Relaxed structures: Fm-3m NaCl(100) on Fm-3m MgO(100)

5 cells of NaCl(100) on 9 of MgO(100), with [031] along [011]; the film is strained by +1.1% and +1.1% in the plane and −0.2% along its normal. The learned potential PET-MAD placed the film on the substrate, for up to three pairs of terminations. DFT then relaxed up to 6 Å on each side of the interface, with the rest of the substrate held and the rest of the film rigid, and the same atoms of each slab alone.

The interface (35 Cl, 81 Mg, 35 Na and 81 O atoms), relaxed in r2SCAN+rVV10:
232
Lattice="8.8772 0 0 0 8.8772 0 0 0 50.4" pbc="T T F"
Mg 2.956 0 6.983
Mg 5.915 0 6.983
Mg 8.875 0 6.983
O 1.477 1.479 6.967
O 4.436 1.479 6.967
O 7.396 1.479 6.967
Mg 2.956 2.959 6.983
Mg 5.915 2.959 6.983
Mg 8.875 2.959 6.983
O 1.477 4.438 6.967
O 4.436 4.438 6.967
O 7.396 4.438 6.967
Mg 2.956 5.918 6.983
Mg 5.915 5.918 6.983
Mg 8.875 5.918 6.983
O 1.477 7.397 6.967
O 4.436 7.397 6.967
O 7.396 7.397 6.967
O 2.956 -0.001 9.09
O 5.915 -0.001 9.09
O 8.874 -0.001 9.09
Mg 1.477 1.479 9.071
Mg 4.436 1.479 9.071
Mg 7.395 1.479 9.071
O 2.956 2.958 9.09
O 5.915 2.958 9.09
O 8.874 2.958 9.09
Mg 1.477 4.439 9.071
Mg 4.436 4.439 9.071
Mg 7.395 4.439 9.071
O 2.956 5.918 9.09
O 5.915 5.918 9.09
O 8.874 5.918 9.09
Mg 1.477 7.397 9.071
Mg 4.436 7.397 9.071
Mg 7.395 7.397 9.071
Mg 2.957 0 11.166
Mg 5.916 0 11.166
Mg 8.875 0 11.166
O 1.478 1.479 11.183
O 4.437 1.479 11.183
O 7.396 1.479 11.183
Mg 2.957 2.959 11.166
Mg 5.916 2.959 11.166
Mg 8.875 2.959 11.166
O 1.478 4.438 11.183
O 4.437 4.438 11.183
O 7.396 4.438 11.183
Mg 2.957 5.918 11.166
Mg 5.916 5.918 11.166
Mg 8.875 5.918 11.166
O 1.478 7.397 11.183
O 4.437 7.397 11.183
O 7.396 7.397 11.183
O 0 0 13.266
O 2.959 0 13.266
O 5.918 0 13.266
Mg 1.48 1.48 13.266
Mg 4.439 1.48 13.266
Mg 7.398 1.48 13.266
O 0 2.959 13.266
O 2.959 2.959 13.266
O 5.918 2.959 13.266
Mg 1.48 4.439 13.266
Mg 4.439 4.439 13.266
Mg 7.398 4.439 13.266
O 0 5.918 13.266
O 2.959 5.918 13.266
O 5.918 5.918 13.266
Mg 1.48 7.398 13.266
Mg 4.439 7.398 13.266
Mg 7.398 7.398 13.266
Mg 0 0 15.358
Mg 2.959 0 15.358
Mg 5.918 0 15.358
O 1.48 1.48 15.358
O 4.439 1.48 15.358
O 7.398 1.48 15.358
Mg 0 2.959 15.358
Mg 2.959 2.959 15.358
Mg 5.918 2.959 15.358
O 1.48 4.439 15.358
O 4.439 4.439 15.358
O 7.398 4.439 15.358
Mg 0 5.918 15.358
Mg 2.959 5.918 15.358
Mg 5.918 5.918 15.358
O 1.48 7.398 15.358
O 4.439 7.398 15.358
O 7.398 7.398 15.358
O 0 0 17.451
O 2.959 0 17.451
O 5.918 0 17.451
Mg 1.48 1.48 17.451
Mg 4.439 1.48 17.451
Mg 7.398 1.48 17.451
O 0 2.959 17.451
O 2.959 2.959 17.451
O 5.918 2.959 17.451
Mg 1.48 4.439 17.451
Mg 4.439 4.439 17.451
Mg 7.398 4.439 17.451
O 0 5.918 17.451
O 2.959 5.918 17.451
O 5.918 5.918 17.451
Mg 1.48 7.398 17.451
Mg 4.439 7.398 17.451
Mg 7.398 7.398 17.451
Mg 0 0 19.545
Mg 2.957 2.959 19.547
Mg 5.918 2.957 19.547
O 4.439 4.439 19.549
Mg 2.959 5.92 19.547
Mg 5.92 5.918 19.547
Mg 5.917 0.002 19.552
O 1.481 1.479 19.552
O 4.437 1.479 19.554
O 7.398 1.481 19.552
Mg 0.002 2.96 19.552
O 1.479 4.441 19.554
O 7.398 4.437 19.554
Mg 8.875 5.917 19.552
O 1.479 7.396 19.552
O 4.441 7.398 19.554
O 7.396 7.398 19.552
Mg 2.96 8.875 19.552
O 0 0.001 21.624
O 2.953 2.961 21.644
O 5.917 2.953 21.643
Mg 4.439 4.439 21.632
O 2.96 5.924 21.645
O 5.924 5.918 21.644
O 5.909 0.006 21.666
Mg 1.485 1.479 21.652
Mg 4.432 1.47 21.661
Mg 7.399 1.485 21.653
O 0.007 2.968 21.666
Mg 1.47 4.445 21.661
Mg 7.407 4.431 21.661
O 8.871 5.909 21.665
Mg 1.478 7.392 21.651
Mg 4.446 7.407 21.661
Mg 7.392 7.4 21.652
O 2.968 8.87 21.665
Mg 0.001 0.001 23.658
O 1.489 1.466 23.749
Mg 2.956 2.976 23.707
Mg 5.901 2.954 23.704
O 4.44 4.439 23.692
Mg 2.975 5.923 23.709
Mg 5.925 5.901 23.706
O 1.465 7.39 23.746
O 7.391 7.413 23.749
Mg 5.936 0.022 23.797
O 4.413 1.492 23.835
O 7.412 1.487 23.751
Mg 0.021 2.941 23.797
O 7.384 4.413 23.835
O 1.492 4.464 23.845
Mg 8.855 5.936 23.789
O 4.463 7.384 23.845
Mg 2.941 8.855 23.789
Cl 6.183 0.805 26.773
Na 3.587 1.734 26.782
Cl 0.781 2.63 26.773
Na 7.082 3.608 26.784
Na 1.714 5.222 26.765
Cl 8.006 6.202 26.779
Na 5.2 7.103 26.767
Cl 2.61 8.03 26.78
Cl 4.394 4.413 26.86
Na 8.831 8.851 26.936
Na 6.162 0.863 29.556
Cl 3.501 1.753 29.57
Na 0.843 2.65 29.556
Cl 7.057 3.522 29.57
Na 4.394 4.418 29.581
Cl 1.731 5.309 29.566
Na 7.947 6.183 29.556
Cl 5.289 7.08 29.566
Na 2.628 7.967 29.557
Cl 8.834 8.856 29.621
Cl 6.17 0.865 32.346
Na 3.507 1.753 32.346
Cl 0.844 2.641 32.346
Na 7.058 3.529 32.346
Cl 4.394 4.416 32.346
Na 1.731 5.304 32.346
Cl 7.945 6.192 32.346
Na 5.282 7.079 32.346
Cl 2.619 7.967 32.346
Na 8.833 8.855 32.346
Na 6.17 0.865 35.116
Cl 3.507 1.753 35.116
Na 0.844 2.641 35.116
Cl 7.058 3.529 35.116
Na 4.394 4.416 35.116
Cl 1.731 5.304 35.116
Na 7.945 6.192 35.116
Cl 5.282 7.079 35.116
Na 2.619 7.967 35.116
Cl 8.833 8.855 35.116
Cl 6.17 0.865 37.886
Na 3.507 1.753 37.886
Cl 0.844 2.641 37.886
Na 7.058 3.529 37.886
Cl 4.394 4.416 37.886
Na 1.731 5.304 37.886
Cl 7.945 6.192 37.886
Na 5.282 7.079 37.886
Cl 2.619 7.967 37.886
Na 8.833 8.855 37.886
Cl 3.508 1.752 40.644
Cl 7.059 3.528 40.644
Cl 1.733 5.303 40.644
Cl 5.284 7.079 40.644
Cl 8.835 8.854 40.644
Na 6.183 0.871 40.674
Na 0.857 2.646 40.674
Na 4.407 4.422 40.674
Na 7.958 6.197 40.674
Na 2.632 7.973 40.674
Na 3.512 1.753 43.372
Na 7.063 3.528 43.372
Na 1.737 5.304 43.372
Na 5.288 7.079 43.372
Na 8.839 8.855 43.372
Cl 6.174 0.863 43.477
Cl 0.847 2.639 43.477
Cl 4.398 4.414 43.477
Cl 7.949 6.189 43.477
Cl 2.623 7.965 43.477

The strained slab of Fm-3m NaCl(100) alone (35 Cl and 35 Na atoms), relaxed in r2SCAN+rVV10:
70
Lattice="8.8772 0 0 0 8.8772 0 0 0 30.24" pbc="T T F"
Cl 6.171 0.865 6.762
Cl 0.849 2.636 6.762
Cl 4.396 4.412 6.761
Cl 7.942 6.188 6.762
Cl 2.62 7.959 6.761
Na 3.514 1.747 6.865
Na 7.066 3.528 6.866
Na 1.732 5.297 6.868
Na 5.282 7.079 6.866
Na 8.836 8.851 6.865
Na 6.17 0.862 9.555
Cl 3.504 1.749 9.59
Na 0.844 2.638 9.555
Cl 7.056 3.525 9.59
Na 4.394 4.414 9.553
Cl 1.728 5.3 9.589
Na 7.946 6.188 9.555
Cl 5.279 7.077 9.59
Na 2.619 7.965 9.554
Cl 8.831 8.851 9.589
Cl 6.165 0.864 12.349
Na 3.502 1.752 12.349
Cl 0.838 2.64 12.349
Na 7.053 3.527 12.349
Cl 4.389 4.415 12.349
Na 1.726 5.303 12.349
Cl 7.94 6.191 12.349
Na 5.277 7.078 12.349
Cl 2.614 7.966 12.349
Na 8.828 8.854 12.349
Na 6.165 0.864 15.119
Cl 3.502 1.752 15.119
Na 0.838 2.64 15.119
Cl 7.053 3.527 15.119
Na 4.389 4.415 15.119
Cl 1.726 5.303 15.119
Na 7.94 6.191 15.119
Cl 5.277 7.078 15.119
Na 2.614 7.966 15.119
Cl 8.828 8.854 15.119
Cl 6.165 0.864 17.889
Na 3.502 1.752 17.889
Cl 0.838 2.64 17.889
Na 7.053 3.527 17.889
Cl 4.389 4.415 17.889
Na 1.726 5.303 17.889
Cl 7.94 6.191 17.889
Na 5.277 7.078 17.889
Cl 2.614 7.966 17.889
Na 8.828 8.854 17.889
Cl 3.503 1.751 20.647
Cl 7.054 3.526 20.647
Cl 1.728 5.302 20.647
Cl 5.279 7.077 20.647
Cl 8.83 8.853 20.647
Na 6.178 0.87 20.677
Na 0.851 2.645 20.677
Na 4.402 4.421 20.677
Na 7.953 6.196 20.677
Na 2.627 7.971 20.677
Na 3.507 1.752 23.375
Na 7.058 3.527 23.375
Na 1.732 5.303 23.375
Na 5.283 7.078 23.375
Na 8.834 8.853 23.375
Cl 6.169 0.862 23.479
Cl 0.842 2.637 23.479
Cl 4.393 4.413 23.479
Cl 7.944 6.188 23.479
Cl 2.618 7.964 23.479
